Relaxed crystal structures

Al2C (Fm-3m), relaxed in r2SCAN:
{"group": "Fm-3m", "cell": {"a": 5.357}, "sites": [["Al", "8c", 0.25, 0.25, 0.25], ["C", "4a", 0, 0, 0]]}

Ta5AlC4 (R-3m), relaxed in r2SCAN:
{"group": "R-3m", "cell": {"a": 3.124, "c": 44.521}, "sites": [["Ta", "3a", 0, 0, 0], ["Ta", "6c", 0, 0, 0.3921], ["Ta", "6c", 0, 0, 0.2186], ["Al", "3b", 0, 0, 0.5], ["C", "6c", 0, 0, 0.304], ["C", "6c", 0, 0, 0.0881]]}

Ti2Al7C (R-3m), relaxed in r2SCAN:
{"group": "R-3m", "cell": {"a": 2.958, "c": 61.081}, "sites": [["C", "3a", 0, 0, 0], ["Ti", "6c", 0, 0, 0.314], ["Al", "6c", 0, 0, 0.39], ["Al", "6c", 0, 0, 0.0935], ["Al", "6c", 0, 0, 0.2035], ["Al", "3b", 0, 0, 0.5]]}

Ti2Al7C (R-3m), relaxed in PBEsol:
{"group": "R-3m", "cell": {"a": 2.959, "c": 61.08}, "sites": [["C", "3a", 0, 0, 0], ["Ti", "6c", 0, 0, 0.3142], ["Al", "6c", 0, 0, 0.3895], ["Al", "6c", 0, 0, 0.0931], ["Al", "6c", 0, 0, 0.2037], ["Al", "3b", 0, 0, 0.5]]}

Be2Al7C (P-3m1), relaxed in r2SCAN:
{"group": "P-3m1", "cell": {"a": 2.897, "c": 18.642}, "sites": [["C", "1a", 0, 0, 0], ["Be", "2d", "1/3", "2/3", 0.0318], ["Al", "2c", 0, 0, 0.1343], ["Al", "2d", "2/3", "1/3", 0.2575], ["Al", "2d", "1/3", "2/3", 0.3786], ["Al", "1b", 0, 0, 0.5]]}
